Relaxed structures from a DFT study of these cases:
- MoCl5 adsorbed on a full inhibitor layer of CF3C2H4SH (bound by CF3C2H4SH + NH2* → C3H4SF3* + NH3; 3.4 per nm²) on amorphous Si3N4 with 4.3 NH2 and 4.3 NH per nm²
- the reaction N-H* + MoCl5 → N-MoCl4* + HCl at a full inhibitor layer of CF3C2H4SH (bound by CF3C2H4SH + NH2* → C3H4SF3* + NH3; 3.4 per nm²) on amorphous Si3N4 with 4.3 NH2 and 4.3 NH per nm²
- the reaction [C3H4F3S]* + MoCl5 → Cl* + [C3H4F3S]MoCl4 at a full inhibitor layer of CF3C2H4SH (bound by CF3C2H4SH + NH2* → C3H4SF3* + NH3; 3.4 per nm²) on amorphous Si3N4 with 4.3 NH2 and 4.3 NH per nm²
- MoCl5 adsorbed on a full inhibitor layer of CF3C2H4SH (bound by CF3C2H4SH + NH2* → C3H4SF3* + NH3; 3.4 per nm²), less one molecule per cell, on amorphous Si3N4 with 4.3 NH2 and 4.3 NH per nm²
- the reaction N-H* + MoCl5 → N-MoCl4* + HCl at a full inhibitor layer of CF3C2H4SH (bound by CF3C2H4SH + NH2* → C3H4SF3* + NH3; 3.4 per nm²), less one molecule per cell, on amorphous Si3N4 with 4.3 NH2 and 4.3 NH per nm²
- the reaction [C3H4F3S]* + MoCl5 → Cl* + [C3H4F3S]MoCl4 at a full inhibitor layer of CF3C2H4SH (bound by CF3C2H4SH + NH2* → C3H4SF3* + NH3; 3.4 per nm²), less one molecule per cell, on amorphous Si3N4 with 4.3 NH2 and 4.3 NH per nm²

They can include metastable forms and reference structures, such as a clean host or a free molecule. Learned potentials proposed many of the starting structures, and made any amorphous part.

A slab (C12Cl4F12H35MoN42S4Si31, net moment 1 μB), relaxed in r2SCAN+rVV10 with the first 39 atoms held:
141
Lattice="10.7284 0 0 0.5929 10.8538 0 0 0 27.5" pbc="T T F"
H 2.188 4.547 6
H 5.754 2.33 6.18
H 10.494 4.261 6.169
H 3.997 7.335 6.398
H 6.981 8.052 6.417
H 3.483 2.948 6.589
H 6.258 10.457 6.727
H 5.228 4.859 6.786
Si 1.007 4.577 6.898
H 1.956 8.568 7.009
H 10.335 1.802 7.178
N 3.734 6.919 7.282
Si 5.192 1.868 7.478
N 3.711 2.662 7.536
N 8.811 6.255 7.483
H 2.967 10.382 7.474
N 5.474 0.144 7.553
H 8.732 0.884 7.605
H 11.187 8.916 7.608
N 0.959 6.191 7.706
Si 7.428 7.49 7.714
N 8.138 0.096 7.828
Si 4.791 5.75 7.882
Si 2.231 7.385 7.867
N 10.335 8.554 8.019
N 1.193 3.546 8.275
Si 10.277 6.88 8.401
N 3.258 10.443 8.433
Si 10.619 2.415 8.501
N 6.178 6.616 8.522
Si 6.697 0.455 8.707
N 6.376 2.136 8.839
Si 2.889 3.427 8.774
Si 9.291 9.658 8.783
Si 8.696 4.95 8.914
N 7.897 8.588 8.904
N 9.094 3.269 8.985
N 3.942 4.813 9.137
N 2.371 7.853 9.543
Si 2.254 0.795 9.611
N 0.534 1.14 9.564
Si 3.489 9.254 9.627
Si 7.485 3.036 9.844
N 9.796 5.978 9.788
N 7.276 4.746 9.893
N 3.055 2.272 10.012
N 4.987 8.644 10.034
Si 6.646 8.915 10.043
Si 6.425 6.205 10.22
N 7.107 10.53 10.342
N 9.649 10.511 10.317
Si 3.92 5.09 10.824
N 3.413 10.552 10.788
Si 10.513 0.285 10.902
Si 1.976 7.06 11.102
N 7.026 7.598 11.116
N 5.006 6.28 11.223
N 2.294 5.336 11.269
N 7.751 2.485 11.479
Si 10.036 5.779 11.452
Si 8.422 10.317 11.511
Si 3.634 2.447 11.639
Si 4.729 7.93 11.644
N 0.972 9.71 11.641
N 4.608 3.8 11.654
N 10.531 4.133 11.773
N 0.393 7.088 11.751
N 3.044 7.98 12.131
N 4.75 1.255 12.158
Si 4.393 10.701 12.208
N 10.447 1.386 12.272
Si 9.411 2.82 12.28
Si 1.432 4.247 12.371
Si 10.631 8.592 12.408
N 8.961 8.845 12.354
N 8.751 6.046 12.539
Si 6.444 1.733 12.551
N 2.192 2.685 12.623
H 4.955 4.072 12.571
Si 7.896 7.499 12.587
N 5.263 9.278 12.631
Si 2.202 9.348 12.825
N 7.371 0.351 12.883
Si 1.235 1.35 13.229
H 8.535 5.258 13.15
N 2.96 10.847 13.254
H 5.25 9.13 13.64
N 9.034 3.411 13.828
H 8.061 10.733 13.772
N 0.895 8.801 13.904
H 9.803 3.843 14.331
S 1.301 5.154 14.307
S 6.103 2.866 14.358
H 8.327 3.026 14.44
S 6.72 7.491 14.378
H 4.379 1.191 14.611
H 3.688 4.859 14.619
H 2.753 3.468 15.21
C 2.803 4.556 15.181
H 8.527 6.076 15.169
C 5.032 1.71 15.31
S 0.896 1.018 15.382
H 9.315 1.653 15.455
H 6.921 5.402 15.515
C 7.527 6.307 15.537
H 6.449 0.085 15.645
Cl 3.231 8.663 15.577
Cl 9.336 9.726 15.677
Mo 0.864 9.156 15.757
H 4.404 2.353 15.916
C 5.737 0.699 16.196
C 10.124 1.723 16.169
H 0.331 3.697 16.269
H 4.978 0.023 16.595
H 9.341 3.677 16.637
C 2.838 5.146 16.587
H 3.125 6.196 16.566
Cl 10.995 7.143 16.641
C 10.273 3.12 16.757
H 9.911 1.007 16.962
F 7.324 2.267 17.043
F 5.031 4.291 16.966
C 7.659 6.831 16.964
H 8.469 7.553 17.044
H 1.866 5.084 17.074
F 5.29 6.903 17.182
F 6.345 8.786 17.2
C 6.459 1.275 17.391
C 3.779 4.397 17.488
H 7.908 5.98 17.605
C 6.442 7.488 17.562
F 3.345 3.132 17.685
Cl 1.361 9.987 17.861
F 7.183 0.34 18.021
C 10.557 3.098 18.238
F 5.616 1.802 18.287
F 0.907 2.361 18.539
F 10.78 4.351 18.691
F 3.892 4.969 18.686
F 9.526 2.597 18.937
F 6.486 7.46 18.9

A slab (C12F12H36N42S4Si31), relaxed in r2SCAN+rVV10 with the first 39 atoms held:
137
Lattice="10.7284 0 0 0.5929 10.8538 0 0 0 27.5" pbc="T T F"
H 2.188 4.547 6
H 5.754 2.33 6.18
H 10.494 4.261 6.169
H 3.997 7.335 6.398
H 6.981 8.052 6.417
H 3.483 2.948 6.589
H 6.258 10.457 6.727
H 5.228 4.859 6.786
Si 1.007 4.577 6.898
H 1.956 8.568 7.009
H 10.335 1.802 7.178
N 3.734 6.919 7.282
Si 5.192 1.868 7.478
N 3.711 2.662 7.536
N 8.811 6.255 7.483
H 2.967 10.382 7.474
N 5.474 0.144 7.553
H 8.732 0.884 7.605
H 11.187 8.916 7.608
N 0.959 6.191 7.706
Si 7.428 7.49 7.714
N 8.138 0.096 7.828
Si 4.791 5.75 7.882
Si 2.231 7.385 7.867
N 10.335 8.554 8.019
N 1.193 3.546 8.275
Si 10.277 6.88 8.401
N 3.258 10.443 8.433
Si 10.619 2.415 8.501
N 6.178 6.616 8.522
Si 6.697 0.455 8.707
N 6.376 2.136 8.839
Si 2.889 3.427 8.774
Si 9.291 9.658 8.783
Si 8.696 4.95 8.914
N 7.897 8.588 8.904
N 9.094 3.269 8.985
N 3.942 4.813 9.137
N 2.371 7.853 9.543
Si 2.258 0.799 9.613
N 0.541 1.148 9.568
Si 3.48 9.262 9.634
Si 7.492 3.031 9.849
N 9.802 5.949 9.775
N 7.274 4.741 9.894
N 3.074 2.268 10.003
N 4.982 8.651 10.029
Si 6.642 8.92 10.038
Si 6.424 6.201 10.217
N 7.103 10.533 10.344
N 9.647 10.544 10.311
Si 3.934 5.085 10.824
N 3.415 10.565 10.801
Si 10.526 0.282 10.908
Si 1.973 7.066 11.097
N 7.023 7.596 11.101
N 5.008 6.283 11.229
N 2.318 5.339 11.301
Si 10.044 5.756 11.437
N 7.762 2.469 11.488
Si 8.429 10.334 11.505
Si 3.658 2.449 11.621
N 4.655 3.787 11.619
Si 4.713 7.936 11.627
N 0.969 9.697 11.611
N 11.105 7.077 11.674
N 10.531 4.113 11.807
N 3.04 7.987 12.14
N 4.737 1.251 12.21
Si 4.362 10.693 12.247
N 10.489 1.368 12.293
Si 9.429 2.784 12.313
N 8.968 8.852 12.322
Si 1.44 4.257 12.377
Si 10.642 8.567 12.388
H 5.027 4.064 12.526
N 8.748 6.034 12.509
Si 7.924 7.506 12.538
Si 6.44 1.735 12.563
N 2.236 2.713 12.604
N 5.263 9.268 12.632
Si 2.134 9.347 12.843
N 7.384 0.362 12.904
H 8.531 5.269 13.148
Si 1.282 1.398 13.263
N 2.938 10.814 13.314
H 5.293 9.094 13.634
N 0.858 8.745 13.848
H 7.917 10.664 13.75
N 9.014 3.322 13.883
H 3.24 6.443 14.174
S 1.194 5.183 14.306
S 6.131 2.948 14.357
H 9.822 3.565 14.45
S 6.836 7.513 14.385
H 3.811 2.269 14.53
H 8.375 2.786 14.457
H 0.964 7.986 14.509
H 5.006 0.064 14.82
H 3.55 4.813 14.807
C 2.872 5.668 14.849
H 8.853 6.298 14.993
C 4.68 2.186 15.18
H 11.156 10.52 15.166
S 0.873 1.875 15.304
H 9.394 0.96 15.426
C 7.969 6.639 15.532
C 4.806 0.746 15.649
C 10.369 0.581 15.73
H 7.431 5.765 15.9
F 4.003 8.153 15.867
H 4.511 2.839 16.039
H 3.848 0.447 16.085
F 7.114 0.394 16.128
C 2.733 6.199 16.275
H 8.967 8.398 16.305
H 1.833 6.808 16.377
C 5.871 0.49 16.681
F 5.061 6.429 16.672
C 3.875 7.082 16.689
C 8.362 7.565 16.673
H 2.651 5.386 16.998
F 0.996 8.928 17.028
C 10.364 0.299 17.228
F 10.29 6.291 17.203
H 7.482 7.978 17.167
F 6.252 10.178 17.319
F 2.505 10.451 17.336
H 9.981 10.759 17.523
F 5.941 1.452 17.614
C 1.237 10.116 17.644
C 9.166 6.842 17.72
H 10.544 1.201 17.818
F 3.71 7.56 17.93
F 8.47 5.836 18.285
F 9.549 7.669 18.707
F 1.195 9.886 18.964

A slab (C12F12H36N42S4Si31), relaxed in r2SCAN+rVV10 with the first 39 atoms held:
137
Lattice="10.7284 0 0 0.5929 10.8538 0 0 0 27.5" pbc="T T F"
H 2.188 4.547 6
H 5.754 2.33 6.18
H 10.494 4.261 6.169
H 3.997 7.335 6.398
H 6.981 8.052 6.417
H 3.483 2.948 6.589
H 6.258 10.457 6.727
H 5.228 4.859 6.786
Si 1.007 4.577 6.898
H 1.956 8.568 7.009
H 10.335 1.802 7.178
N 3.734 6.919 7.282
Si 5.192 1.868 7.478
N 3.711 2.662 7.536
N 8.811 6.255 7.483
H 2.967 10.382 7.474
N 5.474 0.144 7.553
H 8.732 0.884 7.605
H 11.187 8.916 7.608
N 0.959 6.191 7.706
Si 7.428 7.49 7.714
N 8.138 0.096 7.828
Si 4.791 5.75 7.882
Si 2.231 7.385 7.867
N 10.335 8.554 8.019
N 1.193 3.546 8.275
Si 10.277 6.88 8.401
N 3.258 10.443 8.433
Si 10.619 2.415 8.501
N 6.178 6.616 8.522
Si 6.697 0.455 8.707
N 6.376 2.136 8.839
Si 2.889 3.427 8.774
Si 9.291 9.658 8.783
Si 8.696 4.95 8.914
N 7.897 8.588 8.904
N 9.094 3.269 8.985
N 3.942 4.813 9.137
N 2.371 7.853 9.543
Si 2.256 0.798 9.614
N 0.539 1.15 9.571
Si 3.48 9.26 9.634
Si 7.493 3.03 9.848
N 9.801 5.95 9.775
N 7.274 4.741 9.894
N 3.07 2.268 10.003
N 4.98 8.648 10.033
Si 6.641 8.918 10.038
Si 6.423 6.199 10.216
N 7.104 10.531 10.342
N 9.645 10.547 10.315
Si 3.934 5.086 10.822
N 3.411 10.561 10.803
Si 10.526 0.285 10.914
Si 1.973 7.064 11.097
N 7.028 7.59 11.095
N 5.008 6.284 11.232
N 2.317 5.339 11.294
Si 10.041 5.755 11.436
N 7.767 2.47 11.488
Si 8.426 10.331 11.508
Si 3.662 2.449 11.62
N 4.66 3.788 11.613
Si 4.707 7.936 11.633
N 0.963 9.695 11.607
N 11.105 7.073 11.678
N 10.533 4.116 11.808
N 3.036 7.985 12.145
N 4.739 1.246 12.194
Si 4.362 10.693 12.245
N 10.502 1.371 12.303
Si 9.435 2.784 12.324
N 8.96 8.849 12.327
Si 1.442 4.257 12.369
Si 10.636 8.566 12.386
Si 6.445 1.735 12.544
H 5.001 4.063 12.531
N 8.747 6.031 12.511
Si 7.916 7.5 12.535
N 2.243 2.72 12.605
N 5.268 9.269 12.629
Si 2.128 9.346 12.838
N 7.377 0.359 12.904
H 8.559 5.276 13.171
Si 1.302 1.403 13.273
N 2.935 10.81 13.313
H 5.356 9.13 13.632
H 7.895 10.66 13.747
N 0.849 8.745 13.844
N 9.029 3.324 13.894
S 6.1 2.936 14.324
S 1.233 5.181 14.308
S 6.834 7.478 14.395
H 8.384 2.792 14.465
H 9.845 3.547 14.458
H 3.381 6.27 14.472
H 0.965 7.984 14.501
H 3.548 4.505 14.559
H 5.019 0.81 14.798
C 2.955 5.357 14.898
H 9.047 6.696 15
H 3.975 2.156 15.207
H 0.729 10.462 15.227
C 5.004 1.796 15.263
S 0.961 1.911 15.325
H 7.784 5.587 15.549
C 8.064 6.638 15.468
C 0.128 0.405 15.973
H 9.819 0.686 16.145
F 7.556 10.821 16.125
C 2.921 5.419 16.421
F 2.23 8.749 16.461
F 3.552 10.462 16.47
F 5.261 5.035 16.602
C 5.422 1.681 16.723
F 7.803 1.871 16.733
F 4.583 7.089 16.698
H 8.296 8.377 16.737
H 2.647 4.447 16.837
H 2.184 6.147 16.767
C 8.094 7.309 16.833
C 6.765 1.034 16.943
C 4.239 5.827 17.019
C 2.529 9.884 17.135
H 4.687 1.059 17.238
H 5.449 2.654 17.216
F 10.407 6.938 17.18
C 1.326 10.777 17.287
H 7.144 7.192 17.357
C 9.173 6.724 17.702
H 0.587 10.181 17.829
H 1.017 0.756 17.934
F 9.045 5.393 17.858
F 6.892 0.579 18.202
F 3.01 9.509 18.336
F 4.217 5.753 18.362
F 9.173 7.273 18.93

A slab (C12Cl5F12H36MoN42S4Si31, net moment 1 μB), relaxed in r2SCAN+rVV10 with the first 39 atoms held:
143
Lattice="10.7284 0 0 0.5929 10.8538 0 0 0 27.5" pbc="T T F"
H 2.188 4.547 6
H 5.754 2.33 6.18
H 10.494 4.261 6.169
H 3.997 7.335 6.398
H 6.981 8.052 6.417
H 3.483 2.948 6.589
H 6.258 10.457 6.727
H 5.228 4.859 6.786
Si 1.007 4.577 6.898
H 1.956 8.568 7.009
H 10.335 1.802 7.178
N 3.734 6.919 7.282
Si 5.192 1.868 7.478
N 3.711 2.662 7.536
N 8.811 6.255 7.483
H 2.967 10.382 7.474
N 5.474 0.144 7.553
H 8.732 0.884 7.605
H 11.187 8.916 7.608
N 0.959 6.191 7.706
Si 7.428 7.49 7.714
N 8.138 0.096 7.828
Si 4.791 5.75 7.882
Si 2.231 7.385 7.867
N 10.335 8.554 8.019
N 1.193 3.546 8.275
Si 10.277 6.88 8.401
N 3.258 10.443 8.433
Si 10.619 2.415 8.501
N 6.178 6.616 8.522
Si 6.697 0.455 8.707
N 6.376 2.136 8.839
Si 2.889 3.427 8.774
Si 9.291 9.658 8.783
Si 8.696 4.95 8.914
N 7.897 8.588 8.904
N 9.094 3.269 8.985
N 3.942 4.813 9.137
N 2.371 7.853 9.543
Si 2.257 0.798 9.612
N 0.538 1.143 9.565
Si 3.479 9.26 9.636
Si 7.492 3.033 9.845
N 9.798 5.959 9.776
N 7.273 4.743 9.89
N 3.071 2.267 10.004
N 4.981 8.653 10.041
Si 6.643 8.916 10.039
Si 6.424 6.202 10.217
N 7.108 10.529 10.345
N 9.652 10.525 10.311
Si 3.93 5.087 10.824
N 3.408 10.563 10.804
Si 10.527 0.272 10.906
Si 1.971 7.067 11.106
N 7.029 7.593 11.101
N 5.007 6.284 11.229
N 2.312 5.339 11.296
Si 10.034 5.762 11.436
N 7.767 2.479 11.48
Si 8.433 10.31 11.504
Si 3.664 2.448 11.62
N 4.652 3.791 11.623
Si 4.708 7.933 11.638
N 0.961 9.697 11.636
N 11.106 7.071 11.703
N 10.525 4.119 11.787
N 4.745 1.246 12.194
N 3.036 7.988 12.151
Si 4.371 10.692 12.24
N 10.499 1.374 12.281
Si 9.431 2.79 12.306
N 8.963 8.839 12.341
Si 1.431 4.255 12.368
Si 10.639 8.564 12.423
Si 6.455 1.734 12.546
H 4.998 4.063 12.541
N 8.737 6.027 12.513
N 2.235 2.715 12.604
Si 7.908 7.497 12.554
N 5.263 9.263 12.645
N 7.386 0.351 12.878
Si 2.131 9.347 12.861
Si 1.29 1.385 13.222
H 8.553 5.265 13.162
N 2.947 10.822 13.314
H 5.247 9.086 13.646
H 8.112 10.765 13.775
N 9.046 3.308 13.883
N 0.862 8.752 13.883
S 6.143 2.915 14.335
S 1.124 5.165 14.298
H 9.837 3.688 14.395
S 6.835 7.491 14.423
H 8.485 2.741 14.504
H 0.99 7.961 14.504
H 4.001 1.85 14.748
H 6.145 10.73 14.764
H 7.504 5.233 14.945
H 3.365 5.788 14.923
H 3.139 4.028 14.985
Cl 0.842 1.756 15.201
C 2.684 4.988 15.224
H 8.831 6.375 15.234
C 4.948 1.904 15.286
C 7.761 6.208 15.356
C 5.376 0.49 15.65
F 7.757 0.68 15.86
H 4.565 0.02 16.214
H 4.791 2.491 16.192
H 10.922 9.786 16.209
C 6.605 0.367 16.515
C 2.338 5.083 16.708
C 7.375 6.269 16.823
H 1.577 5.845 16.885
H 6.293 6.27 16.949
F 7.355 9.941 16.924
F 10.371 7.454 16.992
F 7.343 3.916 17.115
H 1.948 4.135 17.083
H 10.319 0.373 17.241
F 3.959 6.719 17.23
C 11.137 10.165 17.212
F 4.583 4.645 17.334
H 7.769 7.163 17.305
F 9.236 4.91 17.42
S 2.214 9.946 17.382
C 3.525 5.473 17.538
F 6.561 1.138 17.605
C 7.9 5.064 17.564
H 9.28 9.642 18.114
C 10.495 7.943 18.257
C 10.339 9.438 18.28
Cl 3.624 1.994 18.743
F 0.962 7.519 18.709
F 3.258 5.459 18.848
F 7.642 5.14 18.877
Cl 4.933 9.705 18.892
F 9.558 7.346 19.009
Mo 2.426 0.123 19.195
H 10.59 9.789 19.282
Cl 0.556 1.482 19.422
Cl 2.508 9.864 21.073

A slab (C9ClF9H32N42S3Si31), relaxed in r2SCAN+rVV10 with the first 39 atoms held:
127
Lattice="10.7284 0 0 0.5929 10.8538 0 0 0 27.5" pbc="T T F"
H 2.188 4.547 6
H 5.754 2.33 6.18
H 10.494 4.261 6.169
H 3.997 7.335 6.398
H 6.981 8.052 6.417
H 3.483 2.948 6.589
H 6.258 10.457 6.727
H 5.228 4.859 6.786
Si 1.007 4.577 6.898
H 1.956 8.568 7.009
H 10.335 1.802 7.178
N 3.734 6.919 7.282
Si 5.192 1.868 7.478
N 3.711 2.662 7.536
N 8.811 6.255 7.483
H 2.967 10.382 7.474
N 5.474 0.144 7.553
H 8.732 0.884 7.605
H 11.187 8.916 7.608
N 0.959 6.191 7.706
Si 7.428 7.49 7.714
N 8.138 0.096 7.828
Si 4.791 5.75 7.882
Si 2.231 7.385 7.867
N 10.335 8.554 8.019
N 1.193 3.546 8.275
Si 10.277 6.88 8.401
N 3.258 10.443 8.433
Si 10.619 2.415 8.501
N 6.178 6.616 8.522
Si 6.697 0.455 8.707
N 6.376 2.136 8.839
Si 2.889 3.427 8.774
Si 9.291 9.658 8.783
Si 8.696 4.95 8.914
N 7.897 8.588 8.904
N 9.094 3.269 8.985
N 3.942 4.813 9.137
N 2.371 7.853 9.543
Si 2.259 0.799 9.611
N 0.541 1.143 9.561
Si 3.48 9.261 9.633
Si 7.493 3.031 9.847
N 9.8 5.954 9.778
N 7.273 4.741 9.892
N 3.073 2.269 10.003
N 4.98 8.649 10.029
Si 6.641 8.92 10.038
Si 6.423 6.2 10.216
N 7.105 10.532 10.344
N 9.648 10.537 10.311
Si 3.929 5.088 10.824
N 3.419 10.566 10.799
Si 10.53 0.273 10.901
Si 1.969 7.07 11.105
N 7.024 7.594 11.098
N 5.007 6.283 11.229
N 2.312 5.34 11.299
Si 10.037 5.762 11.44
N 7.771 2.473 11.483
Si 8.43 10.327 11.507
Si 3.66 2.449 11.621
N 4.649 3.791 11.62
Si 4.708 7.934 11.628
N 0.973 9.693 11.611
N 11.103 7.077 11.695
N 10.525 4.12 11.808
N 3.039 7.989 12.148
N 4.747 1.254 12.205
Si 4.377 10.695 12.237
N 10.501 1.369 12.277
Si 9.436 2.781 12.309
N 8.966 8.848 12.327
Si 1.434 4.255 12.374
Si 10.642 8.574 12.409
H 5.034 4.063 12.522
N 8.736 6.033 12.511
Si 7.913 7.508 12.539
Si 6.455 1.741 12.561
N 2.23 2.709 12.605
N 5.273 9.267 12.622
N 7.389 0.361 12.897
Si 2.134 9.353 12.852
Si 1.287 1.375 13.231
H 8.521 5.279 13.159
N 2.956 10.821 13.307
H 5.342 9.11 13.624
H 8.005 10.711 13.772
N 9.045 3.284 13.895
N 0.855 8.781 13.861
S 6.163 2.96 14.341
S 1.203 5.165 14.312
H 9.835 3.656 14.412
S 6.856 7.512 14.413
H 3.864 2.2 14.549
H 8.528 2.667 14.508
H 3.55 4.589 14.527
H 3.297 6.341 14.478
H 0.941 8.07 14.575
H 5.167 0.049 14.794
C 2.92 5.403 14.892
H 9.081 6.748 14.981
Cl 0.812 1.672 15.211
C 4.75 2.149 15.18
C 8.101 6.647 15.45
H 7.842 5.587 15.479
C 4.951 0.712 15.634
H 4.581 2.788 16.049
H 4.021 0.363 16.091
F 7.282 0.5 16.08
C 2.906 5.434 16.416
C 6.051 0.501 16.644
F 5.267 5.195 16.556
F 4.459 7.204 16.674
H 2.698 4.442 16.822
H 2.13 6.107 16.787
C 8.133 7.245 16.847
H 8.277 8.326 16.809
C 4.207 5.916 16.996
F 10.476 7.005 17.095
F 6.507 10.159 17.254
H 7.209 7.046 17.392
F 6.057 1.441 17.602
C 9.277 6.67 17.639
F 9.244 5.324 17.689
F 4.212 5.838 18.336
F 9.285 7.119 18.903

A slab (C9Cl5F9H34MoN43S3Si31, net moment 1 μB), relaxed in r2SCAN+rVV10 with the first 39 atoms held:
135
Lattice="10.7284 0 0 0.5929 10.8538 0 0 0 27.5" pbc="T T F"
H 2.188 4.547 6
H 5.754 2.33 6.18
H 10.494 4.261 6.169
H 3.997 7.335 6.398
H 6.981 8.052 6.417
H 3.483 2.948 6.589
H 6.258 10.457 6.727
H 5.228 4.859 6.786
Si 1.007 4.577 6.898
H 1.956 8.568 7.009
H 10.335 1.802 7.178
N 3.734 6.919 7.282
Si 5.192 1.868 7.478
N 3.711 2.662 7.536
N 8.811 6.255 7.483
H 2.967 10.382 7.474
N 5.474 0.144 7.553
H 8.732 0.884 7.605
H 11.187 8.916 7.608
N 0.959 6.191 7.706
Si 7.428 7.49 7.714
N 8.138 0.096 7.828
Si 4.791 5.75 7.882
Si 2.231 7.385 7.867
N 10.335 8.554 8.019
N 1.193 3.546 8.275
Si 10.277 6.88 8.401
N 3.258 10.443 8.433
Si 10.619 2.415 8.501
N 6.178 6.616 8.522
Si 6.697 0.455 8.707
N 6.376 2.136 8.839
Si 2.889 3.427 8.774
Si 9.291 9.658 8.783
Si 8.696 4.95 8.914
N 7.897 8.588 8.904
N 9.094 3.269 8.985
N 3.942 4.813 9.137
N 2.371 7.853 9.543
Si 2.271 0.801 9.619
N 0.549 1.142 9.556
Si 3.484 9.264 9.634
Si 7.491 3.03 9.843
N 9.802 5.953 9.776
N 7.272 4.741 9.89
N 3.08 2.278 10.015
N 4.98 8.634 10.008
Si 6.637 8.923 10.036
Si 6.422 6.2 10.213
N 7.107 10.533 10.342
N 9.653 10.526 10.307
Si 3.923 5.094 10.822
N 3.439 10.569 10.806
Si 10.534 0.273 10.893
Si 1.969 7.076 11.101
N 7.024 7.593 11.095
N 5.008 6.284 11.237
N 2.311 5.345 11.316
Si 10.043 5.758 11.435
N 7.762 2.469 11.473
Si 8.435 10.321 11.501
Si 3.652 2.457 11.646
N 4.649 3.803 11.64
Si 4.711 7.945 11.621
N 0.975 9.694 11.609
N 11.104 7.079 11.689
N 10.514 4.115 11.8
N 3.042 7.996 12.138
N 4.745 1.275 12.236
N 10.496 1.372 12.253
Si 9.433 2.767 12.277
N 8.967 8.844 12.336
Si 4.381 10.706 12.268
Si 1.423 4.251 12.38
Si 10.645 8.574 12.404
H 5.006 4.153 12.519
N 8.737 6.028 12.495
Si 7.915 7.503 12.531
Si 6.458 1.715 12.561
N 2.219 2.712 12.612
N 5.279 9.279 12.592
Si 2.141 9.358 12.845
N 7.403 0.355 12.884
H 8.528 5.316 13.182
Si 1.269 1.378 13.264
N 2.94 10.829 13.309
H 5.612 9.173 13.546
H 8.006 10.711 13.765
N 9.021 3.189 13.896
N 0.862 8.779 13.859
N 6.274 2.664 14.063
H 6.987 3.397 14.113
H 5.35 3.078 14.158
H 3.065 6.49 14.191
S 1.088 5.146 14.31
H 9.719 3.743 14.383
S 6.894 7.443 14.417
H 8.802 2.406 14.508
H 0.953 8.053 14.556
H 3.421 4.897 14.915
C 2.715 5.728 14.89
H 9.176 7.998 14.972
S 0.634 1.704 15.291
Cl 5.104 0.099 15.441
H 8.798 6.316 15.405
C 8.428 7.342 15.423
H 2.034 10.343 15.707
F 3.777 8.249 15.782
Cl 8.224 0.613 16.058
C 1.549 0.436 16.232
H 2.612 0.702 16.244
Mo 6.267 1.883 16.337
C 2.525 6.305 16.29
H 1.604 6.89 16.359
Cl 4.199 2.988 16.454
Cl 7.4 3.85 16.617
F 4.835 6.607 16.735
C 3.645 7.231 16.677
C 8.159 7.795 16.849
H 7.788 8.822 16.871
H 2.461 5.513 17.039
F 10.41 8.511 17.089
H 7.43 7.152 17.346
C 0.98 0.31 17.639
H 10.617 0.338 17.63
F 9.935 6.498 17.732
C 9.433 7.749 17.652
F 3.428 7.799 17.873
H 1.876 10.201 18.058
F 1.215 2.616 18.177
Cl 6.162 1.287 18.504
C 1.468 1.36 18.602
F 2.798 1.273 18.801
F 9.257 8.195 18.899
F 0.877 1.222 19.802
